Relaxed structures from a DFT study of the asymmetric 34.3° tilt grain boundary about [110], (-6 6 5)/(1 -1 -3) in CsCl-type NiAl

They can include metastable forms and reference structures, such as a clean host or a free molecule. Learned potentials proposed many of the starting structures, and made any amorphous part.

A form of the boundary (175 Al and 175 Ni atoms), relaxed in r2SCAN:
350
Lattice="4.05 0 -0.0002 2.025 20.0461 -0.0023 0.0183 9.8008 51.4127" pbc="T T T"
Al 0 0 0
Ni 2.026 8.276 0.168
Al 4.05 16.522 0.255
Ni 4.05 4.771 0.474
Al 2.025 13.009 0.543
Ni 2.025 1.253 0.738
Al 4.05 9.507 0.879
Ni 2.025 17.77 0.995
Al 2.025 6.006 1.2
Ni 4.05 14.244 1.269
Al 4.05 2.495 1.475
Ni 2.025 10.737 1.593
Al 4.05 19.022 1.727
Ni 4.051 7.241 1.93
Al 2.025 15.499 1.988
Ni 2.025 3.736 2.218
Al 4.05 11.984 2.293
Ni 2.025 20.268 2.47
Al 2.026 8.482 2.634
Ni 4.05 16.751 2.718
Al 4.05 4.976 2.942
Ni 2.025 13.229 3.005
Al 2.025 1.463 3.205
Ni 4.051 9.728 3.353
Al 2.025 17.991 3.459
Ni 2.026 6.22 3.68
Al 4.05 14.475 3.725
Ni 4.05 2.703 3.953
Al 2.026 10.965 4.06
Ni 4.05 19.235 4.195
Al 4.05 7.464 4.399
Ni 2.025 15.719 4.443
Al 2.025 3.953 4.685
Ni 4.051 12.21 4.741
Al 2.026 20.477 4.934
Ni 2.025 8.71 5.096
Al 4.05 16.957 5.182
Ni 4.05 5.202 5.41
Al 2.026 13.435 5.469
Ni 2.026 1.676 5.675
Al 4.051 9.939 5.83
Ni 2.026 18.2 5.927
Al 2.026 6.447 6.161
Ni 4.051 14.664 6.179
Al 4.05 2.93 6.43
Ni 2.026 11.164 6.534
Al 4.051 19.444 6.666
Ni 4.052 7.687 6.874
Al 2.026 15.917 6.89
Ni 2.026 4.182 7.145
Al 4.051 12.394 7.179
Ni 2.026 20.69 7.385
Al 2.026 8.917 7.554
Ni 4.051 17.163 7.638
Al 4.051 5.426 7.882
Ni 2.026 13.619 7.95
Al 2.026 1.906 8.143
Ni 4.051 10.156 8.366
Al 2.026 18.413 8.423
Al 4.051 14.886 8.61
Ni 2.026 6.685 8.698
Ni 4.051 3.153 8.931
Al 2.026 11.384 9.05
Ni 4.051 19.668 9.122
Ni 2.026 16.086 9.307
Al 4.051 7.905 9.394
Ni 4.051 12.637 9.521
Al 2.026 4.409 9.601
Al 2.026 20.914 9.816
Ni 2.026 9.135 9.927
Al 4.052 17.404 10.083
Ni 4.051 5.639 10.305
Al 2.027 13.771 10.516
Ni 2.026 2.174 10.637
Al 4.052 10.358 10.953
Ni 4.053 15.113 10.99
Ni 2.027 18.694 11.024
Al 2.027 6.974 11.269
Al 4.051 3.436 11.493
Al 4.052 19.934 11.604
Al 2.028 16.324 11.659
Ni 4.053 12.862 11.913
Ni 2.026 4.568 11.983
Ni 2.027 21.156 12.143
Ni 2.027 9.369 12.33
Al 2.028 11.751 12.401
Ni 4.052 17.714 12.489
Ni 4.052 5.799 12.708
Al 4.051 8.139 13.088
Ni 2.028 14.203 13.087
Al 4.053 22.271 13.098
Al 4.053 15.452 13.426
Ni 4.053 10.57 13.477
Al 2.028 19.32 13.687
Ni 2.027 16.916 13.85
Al 2.027 6.103 13.96
Al 4.053 12.889 14.216
Ni 2.028 21.819 14.504
Al 4.052 4.221 14.609
Ni 2.026 8.497 14.582
Al 2.028 10.889 14.931
Al 4.053 17.675 14.941
Ni 4.052 6.673 15.238
Ni 4.053 20.133 15.189
Ni 2.028 13.29 15.541
Al 4.052 9.138 15.748
Al 4.053 22.528 15.732
Al 2.028 15.692 15.775
Ni 2.028 18.255 16.118
Ni 2.027 4.9 16.152
Ni 4.053 11.555 16.234
Al 2.028 7.289 16.622
Al 2.028 20.659 16.573
Al 4.053 14.003 16.705
Ni 2.028 23.14 16.913
Ni 2.027 9.72 17.082
Ni 4.054 16.436 17.116
Al 4.053 5.488 17.426
Al 4.054 18.884 17.424
Al 2.029 12.124 17.583
Ni 4.053 7.886 17.91
Ni 4.053 21.296 17.889
Ni 2.029 14.591 17.966
Al 2.029 3.672 18.296
Al 2.03 17.044 18.336
Al 4.053 10.315 18.392
Ni 2.029 19.465 18.719
Ni 2.029 6.086 18.771
Ni 4.054 12.752 18.842
Al 2.029 8.509 19.232
Al 2.029 21.909 19.154
Al 4.055 15.199 19.253
Ni 4.054 4.284 19.59
Ni 4.056 17.65 19.614
Ni 2.029 10.924 19.702
Al 4.055 20.079 20.036
Al 4.055 6.701 20.078
Al 2.03 13.373 20.128
Ni 2.031 15.813 20.504
Ni 4.055 22.51 20.465
Ni 4.054 9.124 20.558
Al 2.03 4.883 20.925
Al 2.031 18.258 20.915
Al 4.055 11.552 20.994
Ni 2.031 20.691 21.336
Ni 2.031 7.308 21.386
Ni 4.056 13.989 21.421
Al 4.057 16.434 21.801
Al 2.031 23.12 21.772
Al 2.03 9.734 21.853
Ni 4.056 5.5 22.242
Ni 4.057 18.868 22.204
Ni 2.03 12.172 22.292
Al 4.057 21.301 22.636
Al 4.056 7.919 22.704
Al 2.032 14.614 22.691
Ni 2.033 17.049 23.09
Ni 4.056 23.726 23.082
Ni 4.056 10.354 23.158
Al 2.032 6.103 23.548
Al 2.033 19.483 23.506
Al 4.056 12.787 23.576
Ni 2.033 21.912 23.945
Ni 2.031 8.528 24.006
Ni 4.057 15.228 23.984
Al 2.032 10.958 24.448
Al 4.058 17.663 24.381
Al 2.032 24.336 24.394
Ni 4.058 20.096 24.806
Ni 4.057 6.711 24.863
Ni 2.032 13.397 24.863
Al 4.058 22.521 25.247
Al 4.057 9.136 25.309
Al 2.033 15.837 25.265
Ni 4.057 11.566 25.735
Ni 2.034 18.275 25.679
Ni 4.058 24.944 25.705
Al 4.058 14.004 26.149
Al 2.034 20.705 26.105
Al 2.033 7.32 26.167
Ni 2.033 9.745 26.607
Ni 4.06 16.444 26.551
Ni 2.034 23.13 26.551
Al 4.059 5.505 27.02
Al 2.033 12.178 27.033
Al 4.06 18.883 26.966
Ni 2.034 14.613 27.43
Ni 4.06 21.314 27.408
Ni 4.059 7.929 27.469
Al 2.035 17.055 27.838
Al 4.059 10.359 27.907
Al 4.06 23.738 27.866
Ni 2.035 6.115 28.332
Ni 4.058 12.792 28.323
Ni 2.036 19.487 28.256
Al 4.06 15.227 28.723
Al 2.035 21.923 28.71
Al 2.034 8.54 28.778
Ni 4.061 17.669 29.122
Ni 2.034 10.973 29.21
Ni 2.035 24.341 29.171
Al 4.061 6.721 29.642
Al 2.034 13.407 29.613
Al 4.061 20.107 29.561
Ni 2.036 15.852 29.993
Ni 4.061 22.534 30.028
Ni 4.06 9.15 30.078
Al 2.036 18.289 30.42
Al 4.06 11.583 30.499
Al 4.061 24.958 30.489
Ni 2.036 7.331 30.949
Ni 4.06 14.028 30.91
Ni 2.037 20.718 30.856
Al 4.061 16.468 31.286
Al 2.037 23.14 31.335
Al 2.036 9.762 31.378
Ni 4.062 18.917 31.712
Ni 2.036 12.192 31.8
Ni 2.037 25.557 31.824
Al 2.036 14.642 32.161
Al 4.063 21.332 32.182
Al 4.062 7.933 32.26
Ni 2.037 17.089 32.572
Ni 4.063 23.755 32.642
Ni 4.062 10.376 32.695
Al 2.038 19.526 33.022
Al 4.062 12.797 33.077
Al 4.063 26.169 33.118
Ni 4.063 15.25 33.448
Ni 2.038 8.545 33.525
Ni 2.038 21.955 33.503
Al 4.063 17.717 33.831
Al 2.038 10.957 33.99
Al 2.038 24.353 33.987
Ni 2.037 13.405 34.298
Ni 4.064 20.121 34.332
Ni 4.063 6.701 34.501
Al 2.038 15.839 34.708
Al 4.063 9.183 34.841
Al 4.064 22.552 34.792
Ni 2.039 18.286 35.18
Ni 4.063 11.586 35.296
Ni 4.064 24.941 35.261
Al 4.063 14.149 35.639
Al 2.038 7.314 35.682
Al 2.04 20.703 35.666
Ni 4.063 16.551 35.872
Ni 2.038 9.708 36.225
Ni 2.039 23.168 36.175
Al 2.039 12.166 36.472
Al 4.064 18.952 36.483
Ni 4.065 21.344 36.832
Al 2.039 25.62 36.805
Ni 4.063 8.022 36.91
Al 2.039 16.953 37.197
Al 4.064 23.738 37.454
Ni 4.064 12.926 37.564
Al 4.063 10.521 37.727
Ni 2.039 19.271 37.937
Al 2.038 14.389 37.988
Al 2.039 7.57 38.316
Ni 4.063 15.638 38.327
Al 2.04 21.702 38.325
Ni 2.039 24.042 38.706
Ni 2.039 12.127 38.925
Al 4.063 18.09 39.013
Ni 4.064 20.472 39.084
Ni 4.065 8.686 39.271
Ni 4.066 25.273 39.43
Ni 2.038 16.979 39.5
Al 2.04 9.907 39.81
Al 4.064 13.517 39.755
Al 2.04 26.406 39.921
Al 4.065 22.867 40.144
Ni 4.064 11.147 40.39
Ni 2.039 14.728 40.424
Al 2.039 19.483 40.461
Ni 4.065 27.667 40.777
Al 4.064 16.071 40.898
Ni 2.04 24.202 41.109
Al 2.04 12.437 41.33
Ni 4.065 20.706 41.487
Al 4.065 8.927 41.598
Al 4.065 25.432 41.813
Ni 2.041 17.204 41.893
Al 2.041 21.936 42.02
Ni 4.065 13.755 42.106
Ni 2.04 10.173 42.292
Al 4.065 18.457 42.364
Ni 2.04 26.688 42.483
Ni 4.065 23.156 42.716
Al 2.04 14.955 42.804
Al 4.065 11.429 42.991
Ni 2.04 19.685 43.047
Al 4.066 27.935 43.271
Ni 4.065 16.222 43.464
Al 2.041 24.415 43.532
Ni 2.04 12.678 43.776
Al 4.065 20.925 43.86
Ni 4.065 9.152 44.029
Al 2.041 17.448 44.235
Ni 4.065 25.659 44.269
Al 4.065 13.924 44.524
Ni 2.04 22.154 44.539
Al 2.041 10.397 44.748
Ni 4.066 18.677 44.88
Al 2.041 26.911 44.984
Ni 2.04 15.177 45.235
Al 4.066 23.394 45.252
Ni 4.066 11.641 45.487
Al 2.041 19.902 45.584
Ni 4.065 28.165 45.739
Al 4.065 16.406 45.944
Ni 2.041 24.639 46.004
Al 2.041 12.884 46.231
Ni 4.066 21.131 46.318
Al 4.066 9.364 46.48
Ni 2.04 17.631 46.673
Al 4.066 25.889 46.729
Ni 4.066 14.122 46.971
Al 2.041 22.377 47.015
Ni 2.041 10.606 47.218
Al 4.065 18.876 47.353
Ni 2.041 27.138 47.46
Al 2.041 15.366 47.688
Ni 4.066 23.622 47.734
Al 4.066 11.85 47.954
Ni 2.04 20.114 48.061
Al 4.066 28.378 48.209
Ni 4.066 16.612 48.409
Al 2.041 24.865 48.472
Ni 2.042 13.091 48.696
Al 4.066 21.359 48.78
Ni 4.066 9.573 48.944
Al 2.041 17.857 49.121
Ni 4.066 26.105 49.196
Al 4.067 14.342 49.426
Ni 2.041 22.601 49.483
Al 2.041 10.819 49.687
Ni 4.066 19.104 49.821
Al 2.041 27.346 49.939
Ni 2.042 15.597 50.145
Al 4.066 23.835 50.214
Ni 4.067 12.071 50.419
Al 2.041 20.334 50.535
Ni 4.067 28.589 50.676
Al 4.067 16.832 50.871
Ni 2.041 25.07 50.94
Al 2.042 13.319 51.159
Ni 4.066 21.565 51.245

A form of the boundary (175 Al and 175 Ni atoms), relaxed in r2SCAN:
350
Lattice="4.05 0 -0.0002 2.025 20.0461 -0.0049 0.0182 9.2757 51.4109" pbc="T T T"
Al 0 0 0
Ni 2.025 8.276 0.165
Al 4.05 16.523 0.269
Ni 4.05 4.771 0.46
Al 2.025 13.008 0.553
Ni 2.025 1.25 0.729
Al 4.05 9.508 0.878
Ni 2.025 17.771 1.006
Al 2.025 6.006 1.19
Ni 4.05 14.245 1.28
Al 4.05 2.493 1.46
Ni 2.025 10.739 1.599
Al 4.05 19.021 1.732
Ni 4.05 7.241 1.923
Al 2.025 15.5 2.002
Ni 2.026 3.733 2.198
Al 4.05 11.985 2.302
Ni 2.025 20.266 2.467
Al 2.026 8.484 2.633
Ni 4.05 16.752 2.732
Al 4.051 4.975 2.928
Ni 2.025 13.232 3.018
Al 2.026 1.46 3.193
Ni 4.051 9.729 3.358
Al 2.026 17.991 3.47
Ni 2.026 6.222 3.668
Al 4.051 14.476 3.739
Ni 4.051 2.696 3.931
Al 2.026 10.969 4.069
Ni 4.05 19.235 4.2
Al 4.051 7.466 4.396
Ni 2.026 15.719 4.46
Al 2.026 3.949 4.659
Ni 4.052 12.213 4.755
Al 2.026 20.471 4.931
Ni 2.027 8.716 5.096
Al 4.051 16.957 5.198
Ni 4.051 5.2 5.396
Al 2.026 13.438 5.488
Ni 2.026 1.666 5.656
Al 4.052 9.943 5.838
Ni 2.026 18.198 5.939
Al 2.026 6.452 6.152
Ni 4.052 14.665 6.194
Al 4.051 2.922 6.395
Ni 2.027 11.169 6.548
Al 4.051 19.442 6.675
Ni 4.052 7.693 6.875
Al 2.027 15.916 6.913
Ni 2.027 4.175 7.101
Al 4.052 12.397 7.2
Ni 2.027 20.69 7.386
Al 2.027 8.92 7.563
Ni 4.052 17.163 7.66
Al 4.051 5.432 7.858
Ni 2.027 13.621 7.978
Al 2.027 1.898 8.118
Ni 4.052 10.157 8.378
Al 2.027 18.416 8.424
Al 4.052 14.884 8.627
Ni 2.027 6.693 8.701
Ni 4.053 3.151 8.863
Al 2.026 11.384 9.07
Ni 4.052 19.68 9.147
Ni 2.027 16.092 9.344
Al 4.052 7.907 9.398
Al 2.027 4.397 9.528
Ni 4.051 12.631 9.548
Al 2.027 20.929 9.83
Ni 2.027 9.133 9.946
Al 4.052 17.408 10.111
Ni 4.052 5.634 10.284
Ni 2.027 2.163 10.595
Al 2.027 13.768 10.562
Al 4.052 10.355 10.968
Ni 4.053 15.127 10.99
Ni 2.028 18.68 10.953
Al 2.028 6.966 11.287
Al 4.052 3.409 11.41
Al 4.052 19.948 11.628
Al 2.028 16.332 11.71
Ni 2.027 4.561 11.868
Ni 4.053 12.88 11.946
Ni 2.027 21.137 12.191
Ni 2.028 9.333 12.369
Al 2.028 11.738 12.455
Ni 4.053 17.743 12.561
Ni 4.053 5.704 12.711
Al 2.028 2.39 13.053
Al 4.053 8.053 13.077
Ni 2.029 14.151 13.184
Al 4.054 15.409 13.431
Ni 4.053 10.505 13.456
Al 2.028 19.094 13.554
Ni 2.028 16.764 13.944
Al 2.028 5.873 13.962
Al 4.053 12.794 14.247
Ni 4.053 20.22 14.178
Ni 2.028 21.762 14.468
Ni 2.027 8.241 14.567
Al 4.053 4.07 14.665
Al 2.028 10.641 14.895
Al 4.054 17.689 14.977
Ni 4.053 6.488 15.237
Ni 2.028 13.014 15.568
Al 4.053 8.922 15.737
Al 2.028 15.389 15.746
Al 4.054 22.211 15.721
Ni 2.028 4.645 16.148
Ni 4.053 11.323 16.221
Ni 2.029 17.849 16.288
Al 2.028 20.313 16.369
Al 2.028 7.042 16.616
Al 4.053 13.744 16.752
Ni 2.029 22.82 16.929
Ni 2.028 9.481 17.065
Ni 4.054 16.188 17.113
Al 4.054 5.22 17.411
Al 4.054 18.623 17.474
Al 2.029 11.867 17.601
Ni 4.054 7.631 17.889
Ni 4.054 21.036 17.894
Ni 2.028 14.356 17.973
Al 2.029 3.404 18.282
Al 4.054 10.06 18.383
Al 2.029 16.757 18.406
Ni 2.029 19.232 18.649
Ni 2.029 5.821 18.756
Ni 4.054 12.478 18.863
Al 2.03 21.639 19.137
Al 2.029 8.246 19.218
Al 4.054 14.936 19.271
Ni 4.055 4.013 19.569
Ni 2.03 10.656 19.712
Ni 4.055 17.383 19.652
Al 4.055 19.817 20.031
Al 4.055 6.435 20.063
Al 2.03 13.11 20.136
Ni 4.055 8.859 20.545
Ni 2.03 15.542 20.54
Ni 4.055 22.249 20.461
Al 2.031 4.622 20.911
Al 2.031 18.008 20.913
Al 4.056 11.283 21.004
Ni 2.03 20.433 21.317
Ni 2.031 7.044 21.378
Ni 4.056 13.721 21.43
Al 4.056 16.167 21.817
Al 2.031 22.858 21.764
Al 2.031 9.465 21.856
Ni 4.056 5.236 22.233
Ni 4.057 18.605 22.198
Ni 2.031 11.904 22.301
Al 4.057 21.036 22.629
Al 4.056 7.652 22.698
Al 2.031 14.343 22.706
Ni 2.032 16.786 23.094
Ni 4.056 23.46 23.065
Ni 4.056 10.083 23.165
Al 2.032 5.835 23.543
Al 2.032 19.224 23.498
Al 4.057 12.517 23.583
Ni 2.032 21.652 23.942
Ni 2.032 8.256 24.008
Ni 4.057 14.964 23.994
Al 4.058 17.404 24.377
Al 2.032 24.072 24.39
Al 2.032 10.688 24.453
Ni 4.058 19.837 24.802
Ni 4.058 6.445 24.863
Ni 2.032 13.126 24.869
Al 4.058 22.261 25.241
Al 4.057 8.866 25.313
Al 2.033 15.573 25.264
Ni 4.058 11.297 25.742
Ni 2.033 18.013 25.671
Ni 4.058 24.678 25.702
Al 4.058 13.736 26.149
Al 2.033 20.443 26.1
Al 2.033 7.048 26.172
Ni 4.059 16.183 26.544
Ni 2.033 9.473 26.611
Ni 2.033 22.864 26.55
Al 4.059 5.237 27.023
Al 2.033 11.905 27.036
Al 4.059 18.622 26.961
Ni 2.034 14.346 27.419
Ni 4.059 21.053 27.405
Ni 4.058 7.657 27.471
Al 2.034 16.792 27.83
Al 4.059 10.085 27.915
Al 4.059 23.474 27.87
Ni 2.034 19.226 28.249
Ni 2.035 5.85 28.348
Ni 4.059 12.524 28.319
Al 4.059 14.967 28.707
Al 2.034 21.658 28.715
Al 2.034 8.274 28.784
Ni 4.059 17.405 29.112
Ni 2.034 10.704 29.215
Ni 2.035 24.074 29.18
Al 4.06 6.451 29.649
Al 2.035 13.142 29.596
Al 4.06 19.845 29.557
Ni 2.035 15.589 29.984
Ni 4.06 22.265 30.035
Ni 4.06 8.876 30.096
Al 2.035 18.027 30.409
Al 4.06 11.302 30.5
Al 4.06 24.687 30.502
Ni 4.061 13.767 30.873
Ni 2.036 20.45 30.868
Ni 2.036 7.06 30.953
Al 4.061 16.2 31.277
Al 2.036 22.874 31.35
Al 2.036 9.493 31.382
Ni 4.061 18.653 31.701
Ni 2.036 11.927 31.762
Ni 2.036 25.297 31.844
Al 2.037 14.373 32.142
Al 4.061 21.063 32.195
Al 4.061 7.67 32.276
Ni 2.037 16.832 32.55
Ni 4.062 23.489 32.658
Ni 4.061 10.078 32.764
Al 4.061 12.553 33.007
Al 2.037 19.25 33.03
Al 4.062 25.905 33.132
Ni 4.063 14.953 33.44
Ni 2.037 8.274 33.519
Ni 2.037 21.679 33.524
Al 4.062 17.442 33.812
Al 2.037 10.687 33.939
Al 2.037 24.089 34.002
Ni 2.037 13.121 34.3
Ni 4.063 19.829 34.348
Ni 4.062 6.489 34.485
Al 2.037 15.566 34.661
Al 4.062 22.267 34.798
Al 4.063 8.996 35.044
Ni 4.062 11.461 35.125
Ni 2.037 17.986 35.193
Ni 4.063 24.664 35.265
Al 2.037 7.099 35.692
Al 4.062 13.92 35.667
Al 2.038 20.388 35.676
Ni 4.063 16.296 35.845
Ni 2.038 22.822 36.176
Al 2.037 11.621 36.437
Al 4.063 18.668 36.518
Al 2.038 25.239 36.748
Ni 4.063 21.069 36.846
Ni 4.062 7.547 36.945
Ni 2.038 9.089 37.236
Al 2.038 16.515 37.167
Ni 4.063 12.546 37.469
Al 4.063 23.436 37.451
Al 4.063 10.215 37.859
Al 2.037 13.901 37.982
Ni 2.038 18.805 37.957
Ni 4.062 15.158 38.229
Al 2.038 21.257 38.336
Al 4.063 26.92 38.36
Ni 2.038 23.606 38.702
Ni 2.038 11.566 38.853
Al 4.063 17.572 38.958
Ni 4.063 19.977 39.045
Ni 4.064 8.173 39.222
Ni 2.038 16.43 39.467
Ni 4.064 24.749 39.545
Al 4.063 12.978 39.703
Al 2.038 9.361 39.785
Al 2.039 25.901 40.003
Al 4.063 22.344 40.126
Ni 2.038 14.183 40.424
Al 2.039 18.955 40.445
Ni 4.063 10.63 40.46
Ni 4.064 27.147 40.818
Al 4.064 15.542 40.851
Ni 2.039 23.675 41.129
Al 2.039 11.902 41.302
Ni 4.064 20.177 41.468
Al 4.064 8.38 41.583
Ni 2.04 16.679 41.865
Al 4.064 24.913 41.885
Al 2.039 21.402 42.015
Ni 4.064 13.218 42.069
Ni 2.039 9.63 42.266
Al 4.064 17.926 42.343
Ni 2.038 26.159 42.55
Ni 4.064 22.617 42.712
Al 2.039 14.425 42.786
Al 4.064 10.894 42.99
Ni 2.039 19.153 43.035
Al 4.064 27.411 43.296
Ni 4.064 15.689 43.435
Al 2.039 23.877 43.555
Ni 2.039 12.146 43.753
Al 4.064 20.39 43.85
Ni 4.064 8.619 44.027
Al 2.039 16.913 44.214
Ni 4.064 25.134 44.312
Al 4.064 13.393 44.5
Ni 2.039 21.617 44.538
Al 2.04 9.868 44.739
Ni 4.064 18.14 44.865
Al 2.04 26.387 45.018
Ni 2.039 14.644 45.219
Al 4.064 22.857 45.261
Ni 4.065 11.112 45.474
Al 2.039 19.366 45.575
Ni 4.064 27.643 45.757
Al 4.064 15.872 45.925
Ni 2.039 24.11 46.017
Al 2.04 12.353 46.215
Ni 4.064 20.593 46.317
Al 4.065 8.839 46.482
Ni 2.039 17.097 46.658
Al 4.065 25.36 46.754
Ni 4.065 13.591 46.953
Al 2.04 21.843 47.017
Ni 2.04 10.074 47.214
Al 4.065 18.34 47.344
Ni 2.04 26.613 47.482
Al 2.04 14.833 47.674
Ni 4.065 23.088 47.745
Al 4.065 11.319 47.943
Ni 2.04 19.58 48.055
Al 4.065 27.85 48.22
Ni 4.065 16.077 48.395
Al 2.04 24.334 48.485
Ni 2.04 12.557 48.681
Al 4.065 20.826 48.78
Ni 4.066 9.044 48.946
Al 2.04 17.324 49.111
Ni 4.065 25.577 49.215
Al 4.066 13.81 49.411
Ni 2.04 22.068 49.49
Al 2.041 10.288 49.681
Ni 4.066 18.571 49.814
Al 2.04 26.817 49.953
Ni 2.041 15.064 50.134
Al 4.065 23.303 50.223
Ni 4.066 11.539 50.407
Al 2.041 19.801 50.535
Ni 4.066 28.06 50.684
Al 4.066 16.301 50.86
Ni 2.04 24.539 50.953
Al 2.041 12.786 51.144
Ni 4.066 21.034 51.248
